Relaxed structures from a DFT study of an adlayer of CO on Mo/N-terminated β-Mo2N(001)

They can include metastable forms and reference structures, such as a clean host or a free molecule. Learned potentials proposed many of the starting structures, and made any amorphous part.

A slab (C14Mo72N36O14), relaxed in rev-vdW-DF2 with the first 72 atoms held:
136
Lattice="12.0037 0 0 -3.0009 9.0027 0 0 0 27.5" pbc="T T F"
Mo 1.511 1.5 6
Mo 7.512 1.5 6
Mo -1.49 4.501 6
Mo 4.511 4.501 6
Mo 1.51 7.502 6
Mo 7.512 7.502 6
N 0.01 0 6.094
N 6.012 0 6.094
N 3.011 3.001 6.094
N 9.013 3.001 6.094
N 0.01 6.002 6.094
N 6.012 6.002 6.094
Mo 4.511 1.5 6.189
Mo 10.513 1.5 6.189
Mo 1.511 4.501 6.189
Mo 7.512 4.501 6.189
Mo -1.49 7.502 6.189
Mo 4.511 7.502 6.189
Mo 3.011 0 7.997
Mo 9.013 0 7.997
Mo 0.01 3.001 7.997
Mo 6.012 3.001 7.997
Mo 3.011 6.002 7.997
Mo 9.013 6.002 7.997
N 1.511 1.5 8.091
N 7.512 1.5 8.091
N -1.49 4.501 8.091
N 4.511 4.501 8.091
N 1.51 7.502 8.091
N 7.512 7.502 8.091
Mo 0.01 0 8.185
Mo 6.012 0 8.185
Mo 3.011 3.001 8.185
Mo 9.013 3.001 8.185
Mo 0.01 6.002 8.185
Mo 6.012 6.002 8.185
Mo 4.511 1.5 9.993
Mo 10.513 1.5 9.993
Mo 1.511 4.501 9.993
Mo 7.512 4.501 9.993
Mo -1.49 7.502 9.993
Mo 4.511 7.502 9.993
N 3.011 0 10.088
N 9.013 0 10.088
N 0.01 3.001 10.088
N 6.012 3.001 10.088
N 3.011 6.002 10.088
N 9.013 6.002 10.088
Mo 1.511 1.5 10.182
Mo 7.512 1.5 10.182
Mo -1.49 4.501 10.182
Mo 4.511 4.501 10.182
Mo 1.51 7.502 10.182
Mo 7.512 7.502 10.182
Mo 0.01 0 11.99
Mo 6.012 0 11.99
Mo 3.011 3.001 11.99
Mo 9.013 3.001 11.99
Mo 0.01 6.002 11.99
Mo 6.012 6.002 11.99
N 4.511 1.5 12.084
N 10.513 1.5 12.084
N 1.511 4.501 12.084
N 7.512 4.501 12.084
N -1.49 7.502 12.084
N 4.511 7.502 12.084
Mo 3.011 0 12.178
Mo 9.013 0 12.178
Mo 0.01 3.001 12.178
Mo 6.012 3.001 12.178
Mo 3.011 6.002 12.178
Mo 9.013 6.002 12.178
Mo 1.509 1.487 13.947
Mo 7.51 1.487 13.948
N -0.003 0.031 14.047
N 5.999 0.031 14.047
N 2.968 3.02 14.018
N 8.969 3.02 14.018
N -0.002 6.008 14.018
N 6 6.008 14.018
Mo 4.487 4.496 14.127
Mo 10.488 4.496 14.127
Mo 1.516 7.51 14.142
Mo 7.517 7.51 14.143
Mo 4.475 1.512 14.21
Mo 10.477 1.512 14.21
Mo 1.501 4.551 14.223
Mo 7.503 4.551 14.223
Mo -1.529 7.466 14.233
Mo 4.472 7.466 14.233
N 1.476 1.528 15.973
N 7.478 1.528 15.974
Mo 2.949 0.027 16.12
Mo 8.951 0.027 16.121
Mo 2.991 5.948 16.068
Mo 8.993 5.949 16.067
Mo -0.012 6.053 16.134
Mo 5.99 6.053 16.134
Mo 3.055 2.946 16.156
Mo 9.057 2.946 16.156
Mo 0.139 3.159 16.182
Mo 6.141 3.159 16.183
N -1.482 4.536 16.184
N 4.52 4.536 16.185
N 1.476 7.478 16.206
N 7.478 7.477 16.207
Mo -2.925 8.779 16.214
Mo 3.077 8.778 16.215
C 4.561 1.468 16.506
C 10.562 1.468 16.506
O 5.415 1.477 17.513
O 11.418 1.477 17.511
C 3.077 0.049 18.129
C 9.081 0.048 18.129
C 0.49 3.615 18.111
C 6.495 3.615 18.111
C 2.727 5.764 18.09
C 8.731 5.764 18.09
C 3.211 2.977 18.193
C 9.217 2.978 18.193
C -0.29 6.24 18.177
C 5.713 6.239 18.177
C -2.605 8.374 18.196
C 3.4 8.373 18.195
O 2.568 5.693 19.228
O 8.572 5.692 19.228
O 3.284 0.077 19.262
O 9.29 0.076 19.262
O 3.419 2.976 19.323
O 9.428 2.976 19.322
O 0.56 3.662 19.263
O 6.567 3.662 19.263
O -0.451 6.303 19.313
O 5.553 6.301 19.313
O -2.524 8.331 19.343
O 3.482 8.33 19.343

A slab (C14Mo72N36O14), relaxed in rev-vdW-DF2 with the first 72 atoms held:
136
Lattice="12.0037 0 0 -3.0009 9.0027 0 0 0 27.5" pbc="T T F"
Mo 1.511 1.5 6
Mo 7.512 1.5 6
Mo -1.49 4.501 6
Mo 4.511 4.501 6
Mo 1.51 7.502 6
Mo 7.512 7.502 6
N 0.01 0 6.094
N 6.012 0 6.094
N 3.011 3.001 6.094
N 9.013 3.001 6.094
N 0.01 6.002 6.094
N 6.012 6.002 6.094
Mo 4.511 1.5 6.189
Mo 10.513 1.5 6.189
Mo 1.511 4.501 6.189
Mo 7.512 4.501 6.189
Mo -1.49 7.502 6.189
Mo 4.511 7.502 6.189
Mo 3.011 0 7.997
Mo 9.013 0 7.997
Mo 0.01 3.001 7.997
Mo 6.012 3.001 7.997
Mo 3.011 6.002 7.997
Mo 9.013 6.002 7.997
N 1.511 1.5 8.091
N 7.512 1.5 8.091
N -1.49 4.501 8.091
N 4.511 4.501 8.091
N 1.51 7.502 8.091
N 7.512 7.502 8.091
Mo 0.01 0 8.185
Mo 6.012 0 8.185
Mo 3.011 3.001 8.185
Mo 9.013 3.001 8.185
Mo 0.01 6.002 8.185
Mo 6.012 6.002 8.185
Mo 4.511 1.5 9.993
Mo 10.513 1.5 9.993
Mo 1.511 4.501 9.993
Mo 7.512 4.501 9.993
Mo -1.49 7.502 9.993
Mo 4.511 7.502 9.993
N 3.011 0 10.088
N 9.013 0 10.088
N 0.01 3.001 10.088
N 6.012 3.001 10.088
N 3.011 6.002 10.088
N 9.013 6.002 10.088
Mo 1.511 1.5 10.182
Mo 7.512 1.5 10.182
Mo -1.49 4.501 10.182
Mo 4.511 4.501 10.182
Mo 1.51 7.502 10.182
Mo 7.512 7.502 10.182
Mo 0.01 0 11.99
Mo 6.012 0 11.99
Mo 3.011 3.001 11.99
Mo 9.013 3.001 11.99
Mo 0.01 6.002 11.99
Mo 6.012 6.002 11.99
N 4.511 1.5 12.084
N 10.513 1.5 12.084
N 1.511 4.501 12.084
N 7.512 4.501 12.084
N -1.49 7.502 12.084
N 4.511 7.502 12.084
Mo 3.011 0 12.178
Mo 9.013 0 12.178
Mo 0.01 3.001 12.178
Mo 6.012 3.001 12.178
Mo 3.011 6.002 12.178
Mo 9.013 6.002 12.178
Mo -1.496 4.5 13.888
Mo 7.514 1.481 13.96
N 3.028 3.017 14.047
Mo 4.528 4.493 13.989
N 6 6.023 14.002
Mo 1.511 7.508 13.959
N 3.007 8.995 14.011
N 0.015 0.02 14.088
N 8.994 3.015 14.118
N 0.012 5.995 14.081
Mo 1.531 1.523 14.207
Mo 4.516 1.501 14.232
Mo 10.449 1.498 14.172
Mo 1.525 4.492 14.176
Mo 7.505 4.495 14.19
Mo -1.48 7.503 14.226
Mo 4.523 7.522 14.227
Mo 7.499 7.494 14.171
N 10.451 4.446 15.93
N 7.532 1.532 15.999
Mo 6.071 3.044 15.983
N 4.51 4.503 16.016
Mo 8.941 5.863 16.038
N 1.494 7.489 16.007
Mo 5.941 8.974 16.016
Mo 3.111 0.005 16.065
Mo 6.005 0.027 16.131
Mo -0.027 3.036 16.145
Mo 6.008 6.025 16.11
Mo 11.941 0.012 16.171
Mo 3.095 2.809 16.215
Mo 3.08 6.151 16.161
N 7.511 7.503 16.237
N 1.475 1.433 16.271
Mo -0.11 5.988 16.332
Mo 9.092 2.889 16.422
C 1.515 4.511 16.482
C -1.521 7.397 16.802
C 10.492 1.511 16.979
O 2.385 4.503 17.485
O -2.112 8.022 17.759
O 11.035 0.817 17.918
C 6.288 3.278 18
C 5.932 0.45 18.117
C 8.745 5.621 18.062
C 3.178 6.775 18.08
C 5.653 8.832 18.065
C 0.261 8.865 18.124
C 3.49 2.487 18.205
C 0.226 3.027 18.189
C 5.877 6.029 18.173
C -0.079 5.91 18.315
C 9.088 2.89 18.389
O 6.36 3.381 19.145
O 5.934 0.674 19.249
O 8.68 5.632 19.211
O 3.106 6.862 19.229
O 5.583 8.813 19.209
O 3.627 2.505 19.345
O 0.432 3.004 19.314
O 5.812 6.033 19.318
O 0.286 8.703 19.257
O 9.174 2.81 19.542
O -0.091 5.867 19.47

A slab (C14Mo72N36O14), relaxed in rev-vdW-DF2 with the first 72 atoms held:
136
Lattice="12.0037 0 0 -3.0009 9.0027 0 0 0 27.5" pbc="T T F"
Mo 1.511 1.5 6
Mo 7.512 1.5 6
Mo -1.49 4.501 6
Mo 4.511 4.501 6
Mo 1.51 7.502 6
Mo 7.512 7.502 6
N 0.01 0 6.094
N 6.012 0 6.094
N 3.011 3.001 6.094
N 9.013 3.001 6.094
N 0.01 6.002 6.094
N 6.012 6.002 6.094
Mo 4.511 1.5 6.189
Mo 10.513 1.5 6.189
Mo 1.511 4.501 6.189
Mo 7.512 4.501 6.189
Mo -1.49 7.502 6.189
Mo 4.511 7.502 6.189
Mo 3.011 0 7.997
Mo 9.013 0 7.997
Mo 0.01 3.001 7.997
Mo 6.012 3.001 7.997
Mo 3.011 6.002 7.997
Mo 9.013 6.002 7.997
N 1.511 1.5 8.091
N 7.512 1.5 8.091
N -1.49 4.501 8.091
N 4.511 4.501 8.091
N 1.51 7.502 8.091
N 7.512 7.502 8.091
Mo 0.01 0 8.185
Mo 6.012 0 8.185
Mo 3.011 3.001 8.185
Mo 9.013 3.001 8.185
Mo 0.01 6.002 8.185
Mo 6.012 6.002 8.185
Mo 4.511 1.5 9.993
Mo 10.513 1.5 9.993
Mo 1.511 4.501 9.993
Mo 7.512 4.501 9.993
Mo -1.49 7.502 9.993
Mo 4.511 7.502 9.993
N 3.011 0 10.088
N 9.013 0 10.088
N 0.01 3.001 10.088
N 6.012 3.001 10.088
N 3.011 6.002 10.088
N 9.013 6.002 10.088
Mo 1.511 1.5 10.182
Mo 7.512 1.5 10.182
Mo -1.49 4.501 10.182
Mo 4.511 4.501 10.182
Mo 1.51 7.502 10.182
Mo 7.512 7.502 10.182
Mo 0.01 0 11.99
Mo 6.012 0 11.99
Mo 3.011 3.001 11.99
Mo 9.013 3.001 11.99
Mo 0.01 6.002 11.99
Mo 6.012 6.002 11.99
N 4.511 1.5 12.084
N 10.513 1.5 12.084
N 1.511 4.501 12.084
N 7.512 4.501 12.084
N -1.49 7.502 12.084
N 4.511 7.502 12.084
Mo 3.011 0 12.178
Mo 9.013 0 12.178
Mo 0.01 3.001 12.178
Mo 6.012 3.001 12.178
Mo 3.011 6.002 12.178
Mo 9.013 6.002 12.178
N 3.023 3.006 14.043
N 8.988 3.02 14.009
Mo -1.479 4.494 13.986
Mo 4.534 4.483 13.983
N 5.996 6.018 14.01
Mo 1.506 7.502 13.951
N 3.011 8.99 14.02
N 0.011 0.014 14.072
Mo 7.522 1.479 14.129
N 0.017 6.004 14.061
Mo 7.501 7.5 14.119
Mo 1.503 1.52 14.217
Mo 4.538 1.506 14.219
Mo 10.465 1.495 14.189
Mo 1.496 4.445 14.199
Mo 7.49 4.501 14.217
Mo -1.505 7.511 14.233
Mo 4.527 7.531 14.236
Mo 6.034 3.062 16.013
N 4.498 4.513 16.016
Mo 8.905 5.862 16.039
N 1.514 7.509 16.009
Mo 3.137 0.02 16.08
Mo 6.034 0.048 16.145
Mo -0.062 2.997 16.147
Mo 8.994 2.96 16.116
N 10.453 4.475 16.051
Mo 5.995 6.02 16.123
Mo 6.002 8.962 16.056
Mo 11.92 0.129 16.201
N 7.519 1.509 16.18
Mo 3.115 2.825 16.201
Mo 3.074 6.16 16.172
N 7.551 7.498 16.168
N 1.513 1.468 16.285
Mo -0.103 6.018 16.29
C 1.484 4.508 16.468
C -1.523 7.471 16.683
O 2.353 4.497 17.471
O -2.145 7.966 17.709
C 6.3 3.293 18.021
C 11.228 0.645 18.074
C 8.723 5.625 18.072
C 3.192 6.739 18.094
C 5.659 8.833 18.064
C 0.188 8.919 18.128
C 5.872 0.42 18.15
C 3.544 2.529 18.195
C 9.197 2.838 18.161
C 0.165 3.074 18.159
C 5.895 6.038 18.176
C -0.082 5.979 18.285
O 11.096 0.675 19.216
O 6.465 3.361 19.159
O 8.682 5.584 19.219
O 3.129 6.826 19.244
O 5.492 8.817 19.203
O 5.842 0.641 19.28
O 3.681 2.568 19.334
O 9.292 2.777 19.306
O 0.418 3.14 19.279
O 5.847 6.043 19.325
O 0.142 8.802 19.269
O -0.094 5.96 19.438

A slab (C14Mo72N36O14), relaxed in rev-vdW-DF2 with the first 72 atoms held:
136
Lattice="12.0037 0 0 -3.0009 9.0027 0 0 0 27.5" pbc="T T F"
Mo 1.511 1.5 6
Mo 7.512 1.5 6
Mo -1.49 4.501 6
Mo 4.511 4.501 6
Mo 1.51 7.502 6
Mo 7.512 7.502 6
N 0.01 0 6.094
N 6.012 0 6.094
N 3.011 3.001 6.094
N 9.013 3.001 6.094
N 0.01 6.002 6.094
N 6.012 6.002 6.094
Mo 4.511 1.5 6.189
Mo 10.513 1.5 6.189
Mo 1.511 4.501 6.189
Mo 7.512 4.501 6.189
Mo -1.49 7.502 6.189
Mo 4.511 7.502 6.189
Mo 3.011 0 7.997
Mo 9.013 0 7.997
Mo 0.01 3.001 7.997
Mo 6.012 3.001 7.997
Mo 3.011 6.002 7.997
Mo 9.013 6.002 7.997
N 1.511 1.5 8.091
N 7.512 1.5 8.091
N -1.49 4.501 8.091
N 4.511 4.501 8.091
N 1.51 7.502 8.091
N 7.512 7.502 8.091
Mo 0.01 0 8.185
Mo 6.012 0 8.185
Mo 3.011 3.001 8.185
Mo 9.013 3.001 8.185
Mo 0.01 6.002 8.185
Mo 6.012 6.002 8.185
Mo 4.511 1.5 9.993
Mo 10.513 1.5 9.993
Mo 1.511 4.501 9.993
Mo 7.512 4.501 9.993
Mo -1.49 7.502 9.993
Mo 4.511 7.502 9.993
N 3.011 0 10.088
N 9.013 0 10.088
N 0.01 3.001 10.088
N 6.012 3.001 10.088
N 3.011 6.002 10.088
N 9.013 6.002 10.088
Mo 1.511 1.5 10.182
Mo 7.512 1.5 10.182
Mo -1.49 4.501 10.182
Mo 4.511 4.501 10.182
Mo 1.51 7.502 10.182
Mo 7.512 7.502 10.182
Mo 0.01 0 11.99
Mo 6.012 0 11.99
Mo 3.011 3.001 11.99
Mo 9.013 3.001 11.99
Mo 0.01 6.002 11.99
Mo 6.012 6.002 11.99
N 4.511 1.5 12.084
N 10.513 1.5 12.084
N 1.511 4.501 12.084
N 7.512 4.501 12.084
N -1.49 7.502 12.084
N 4.511 7.502 12.084
Mo 3.011 0 12.178
Mo 9.013 0 12.178
Mo 0.01 3.001 12.178
Mo 6.012 3.001 12.178
Mo 3.011 6.002 12.178
Mo 9.013 6.002 12.178
Mo 1.523 1.494 13.895
N 9.002 3.015 14.011
Mo 4.497 4.52 13.955
N 0.01 6.005 14.008
N 6.031 6.01 14.002
N 0.014 0.042 14.053
N 6.013 0.004 14.072
Mo 7.504 1.519 14.092
N 2.999 3.016 14.09
Mo -1.493 4.502 14.095
Mo 7.509 7.522 14.131
Mo 4.498 1.509 14.229
Mo 10.459 1.483 14.225
Mo 1.501 4.513 14.224
Mo 7.517 4.537 14.194
Mo 4.484 7.444 14.194
Mo -1.502 7.486 14.229
Mo 1.519 7.495 14.165
N 1.495 1.528 15.913
Mo 6.076 3.12 16.014
N 4.482 4.492 16.014
Mo 2.974 5.923 16.035
Mo -0.111 8.977 16.019
N 7.413 1.482 16.143
Mo 9.015 2.891 16.147
Mo 8.98 5.901 16.069
Mo -0.027 6.032 16.123
Mo 5.992 6.004 16.108
Mo 0.146 3.131 16.182
N -1.496 4.486 16.153
N 7.451 7.443 16.186
N 1.447 7.491 16.233
Mo 9.044 8.732 16.223
Mo 3.018 8.833 16.187
Mo 5.929 8.987 16.153
Mo 3.078 2.896 16.339
C 10.553 1.439 16.49
C 4.574 1.551 16.745
O 11.44 1.427 17.479
O 5.13 0.947 17.746
C 6.341 3.268 18.038
C 2.687 5.645 18.037
C 8.647 5.563 18.047
C 3.656 8.14 18.018
C 2.735 0.017 18.066
C 0.451 3.573 18.12
C 9.193 2.855 18.189
C 5.735 5.999 18.154
C -0.336 6.192 18.164
C 9.217 8.202 18.185
C 6.168 8.928 18.151
C 3.173 2.909 18.318
O 2.772 0.072 19.212
O 6.453 3.249 19.182
O 8.491 5.426 19.182
O 2.512 5.589 19.175
O 3.737 8.033 19.162
O 9.416 2.789 19.311
O 0.484 3.613 19.273
O 5.591 5.973 19.294
O -0.513 6.249 19.297
O 9.204 8.08 19.329
O 6.405 8.898 19.277
O 3.326 2.879 19.464

A slab (C16Mo72N36O16), relaxed in rev-vdW-DF2 with the first 72 atoms held:
140
Lattice="12.0037 0 0 -3.0009 9.0027 0 0 0 27.5" pbc="T T F"
Mo 1.511 1.5 6
Mo 7.512 1.5 6
Mo -1.49 4.501 6
Mo 4.511 4.501 6
Mo 1.51 7.502 6
Mo 7.512 7.502 6
N 0.01 0 6.094
N 6.012 0 6.094
N 3.011 3.001 6.094
N 9.013 3.001 6.094
N 0.01 6.002 6.094
N 6.012 6.002 6.094
Mo 4.511 1.5 6.189
Mo 10.513 1.5 6.189
Mo 1.511 4.501 6.189
Mo 7.512 4.501 6.189
Mo -1.49 7.502 6.189
Mo 4.511 7.502 6.189
Mo 3.011 0 7.997
Mo 9.013 0 7.997
Mo 0.01 3.001 7.997
Mo 6.012 3.001 7.997
Mo 3.011 6.002 7.997
Mo 9.013 6.002 7.997
N 1.511 1.5 8.091
N 7.512 1.5 8.091
N -1.49 4.501 8.091
N 4.511 4.501 8.091
N 1.51 7.502 8.091
N 7.512 7.502 8.091
Mo 0.01 0 8.185
Mo 6.012 0 8.185
Mo 3.011 3.001 8.185
Mo 9.013 3.001 8.185
Mo 0.01 6.002 8.185
Mo 6.012 6.002 8.185
Mo 4.511 1.5 9.993
Mo 10.513 1.5 9.993
Mo 1.511 4.501 9.993
Mo 7.512 4.501 9.993
Mo -1.49 7.502 9.993
Mo 4.511 7.502 9.993
N 3.011 0 10.088
N 9.013 0 10.088
N 0.01 3.001 10.088
N 6.012 3.001 10.088
N 3.011 6.002 10.088
N 9.013 6.002 10.088
Mo 1.511 1.5 10.182
Mo 7.512 1.5 10.182
Mo -1.49 4.501 10.182
Mo 4.511 4.501 10.182
Mo 1.51 7.502 10.182
Mo 7.512 7.502 10.182
Mo 0.01 0 11.99
Mo 6.012 0 11.99
Mo 3.011 3.001 11.99
Mo 9.013 3.001 11.99
Mo 0.01 6.002 11.99
Mo 6.012 6.002 11.99
N 4.511 1.5 12.084
N 10.513 1.5 12.084
N 1.511 4.501 12.084
N 7.512 4.501 12.084
N -1.49 7.502 12.084
N 4.511 7.502 12.084
Mo 3.011 0 12.178
Mo 9.013 0 12.178
Mo 0.01 3.001 12.178
Mo 6.012 3.001 12.178
Mo 3.011 6.002 12.178
Mo 9.013 6.002 12.178
Mo 10.474 4.502 13.95
Mo 1.527 7.474 13.875
N 0.024 0.023 13.986
Mo 7.526 1.474 14.007
N 9.019 2.978 14.019
Mo 4.521 4.519 13.962
Mo 1.543 1.49 14.062
N 2.983 3.072 14.087
N -0.031 6.026 14.083
N 5.99 6.021 14.1
Mo 7.497 7.498 14.075
N 2.949 8.99 14.055
Mo 10.464 1.422 14.209
Mo 4.505 1.545 14.178
Mo 7.49 4.574 14.227
Mo -1.483 7.5 14.202
Mo 1.454 4.552 14.257
Mo 4.504 7.491 14.262
N 1.405 7.497 15.86
Mo 9.076 0.031 15.989
Mo 5.931 2.994 15.986
N -1.504 4.588 15.995
N 4.477 4.557 15.985
Mo 9.061 6.152 15.99
Mo 0.025 0.014 16.091
N 1.488 1.528 16.118
N 7.575 1.601 16.053
Mo 8.935 3.224 16.149
N 7.398 7.472 16.131
Mo -0.109 8.878 16.201
Mo -0.097 2.999 16.252
Mo -0.038 6 16.347
Mo 2.941 6.167 16.251
Mo 3.38 8.976 16.265
Mo 3.15 2.854 16.387
C 7.437 4.657 16.42
C 4.551 1.365 16.496
C 1.436 4.489 16.496
C 10.454 1.556 16.733
Mo 5.47 6.568 17.144
O 4.646 0.443 17.458
O 2.362 4.495 17.485
O 6.878 5.142 17.504
O 9.776 0.997 17.718
C 9.253 6.267 18.034
C 7.109 0.191 18.145
C 5.914 2.943 18.056
C 2.664 7.032 18.062
C -0.503 8.44 18.124
C 11.99 0.019 18.182
C 0.016 2.975 18.244
C 8.905 3.345 18.214
C 0.008 5.834 18.326
C 3.125 2.405 18.361
C 4.608 5.675 18.706
C 6.109 7.516 18.75
O 2.343 7.343 19.132
O 7.35 0.547 19.215
O 5.905 2.891 19.2
O 9.238 6.292 19.184
O 11.925 0.105 19.319
O -0.497 8.38 19.279
O 0.057 2.922 19.394
O 8.885 3.426 19.354
O 3.079 2.205 19.49
O 0.062 5.693 19.472
O 4.262 5.207 19.705
O 6.441 7.879 19.796

A slab (C16Mo72N36O16), relaxed in rev-vdW-DF2 with the first 72 atoms held:
140
Lattice="12.0037 0 0 -3.0009 9.0027 0 0 0 27.5" pbc="T T F"
Mo 1.511 1.5 6
Mo 7.512 1.5 6
Mo -1.49 4.501 6
Mo 4.511 4.501 6
Mo 1.51 7.502 6
Mo 7.512 7.502 6
N 0.01 0 6.094
N 6.012 0 6.094
N 3.011 3.001 6.094
N 9.013 3.001 6.094
N 0.01 6.002 6.094
N 6.012 6.002 6.094
Mo 4.511 1.5 6.189
Mo 10.513 1.5 6.189
Mo 1.511 4.501 6.189
Mo 7.512 4.501 6.189
Mo -1.49 7.502 6.189
Mo 4.511 7.502 6.189
Mo 3.011 0 7.997
Mo 9.013 0 7.997
Mo 0.01 3.001 7.997
Mo 6.012 3.001 7.997
Mo 3.011 6.002 7.997
Mo 9.013 6.002 7.997
N 1.511 1.5 8.091
N 7.512 1.5 8.091
N -1.49 4.501 8.091
N 4.511 4.501 8.091
N 1.51 7.502 8.091
N 7.512 7.502 8.091
Mo 0.01 0 8.185
Mo 6.012 0 8.185
Mo 3.011 3.001 8.185
Mo 9.013 3.001 8.185
Mo 0.01 6.002 8.185
Mo 6.012 6.002 8.185
Mo 4.511 1.5 9.993
Mo 10.513 1.5 9.993
Mo 1.511 4.501 9.993
Mo 7.512 4.501 9.993
Mo -1.49 7.502 9.993
Mo 4.511 7.502 9.993
N 3.011 0 10.088
N 9.013 0 10.088
N 0.01 3.001 10.088
N 6.012 3.001 10.088
N 3.011 6.002 10.088
N 9.013 6.002 10.088
Mo 1.511 1.5 10.182
Mo 7.512 1.5 10.182
Mo -1.49 4.501 10.182
Mo 4.511 4.501 10.182
Mo 1.51 7.502 10.182
Mo 7.512 7.502 10.182
Mo 0.01 0 11.99
Mo 6.012 0 11.99
Mo 3.011 3.001 11.99
Mo 9.013 3.001 11.99
Mo 0.01 6.002 11.99
Mo 6.012 6.002 11.99
N 4.511 1.5 12.084
N 10.513 1.5 12.084
N 1.511 4.501 12.084
N 7.512 4.501 12.084
N -1.49 7.502 12.084
N 4.511 7.502 12.084
Mo 3.011 0 12.178
Mo 9.013 0 12.178
Mo 0.01 3.001 12.178
Mo 6.012 3.001 12.178
Mo 3.011 6.002 12.178
Mo 9.013 6.002 12.178
Mo 1.502 7.509 13.931
N 0.015 0.009 13.994
Mo 7.528 1.473 13.978
N 9.029 2.97 14.042
Mo 4.504 4.55 14.035
N -0.028 6.02 14.01
Mo 7.497 7.484 13.981
Mo 1.555 1.466 14.104
N 3.005 3.043 14.114
Mo 10.471 4.52 14.118
N 6.025 6.006 14.087
N 2.982 8.987 14.084
Mo 10.452 1.402 14.225
Mo 4.499 1.504 14.179
Mo 1.49 4.524 14.225
Mo 7.519 4.566 14.233
Mo -1.49 7.514 14.19
Mo 4.519 7.46 14.213
Mo 2.972 6.038 15.901
N 7.6 1.571 16.01
Mo 5.987 2.991 16.007
Mo 9.064 6.197 16.035
N 1.541 7.484 15.971
N 7.572 7.592 16.032
Mo 6.094 8.909 15.977
Mo 0.156 0.074 16.083
N 1.625 1.587 16.15
N 4.547 4.623 16.104
Mo -0.029 5.972 16.135
Mo -0.029 2.946 16.233
Mo 8.925 3.262 16.175
N 10.479 4.564 16.201
Mo -0.04 8.886 16.196
Mo 3.426 8.929 16.311
C 7.362 4.713 16.406
Mo 3.248 2.928 16.485
C 1.418 4.467 16.505
C 4.599 1.379 16.557
C 10.447 1.516 16.648
O 6.885 5.372 17.431
O 4.695 0.463 17.517
O 2.325 4.6 17.484
Mo 5.081 6.369 17.476
O 9.772 0.964 17.644
C 6.023 2.97 18.046
C 9.192 6.346 18.082
C 0.058 0.085 18.161
C 7.127 0.267 18.177
C 0.059 2.956 18.232
C 8.915 3.365 18.244
C -0.013 5.899 18.195
C 3.288 6.921 18.224
C -0.438 8.55 18.157
C 3.245 2.525 18.438
C 6.03 7.489 18.867
O 2.394 7.105 18.962
O 7.409 0.633 19.232
O 6.051 2.959 19.193
C 4.745 5.424 19.213
O 9.181 6.358 19.231
O -0.054 0.163 19.297
O -0.022 5.722 19.326
O -0.434 8.475 19.306
O 0.116 2.945 19.381
O 8.955 3.45 19.383
O 3.214 2.328 19.573
O 6.562 7.911 19.796
O 4.452 5.084 20.274
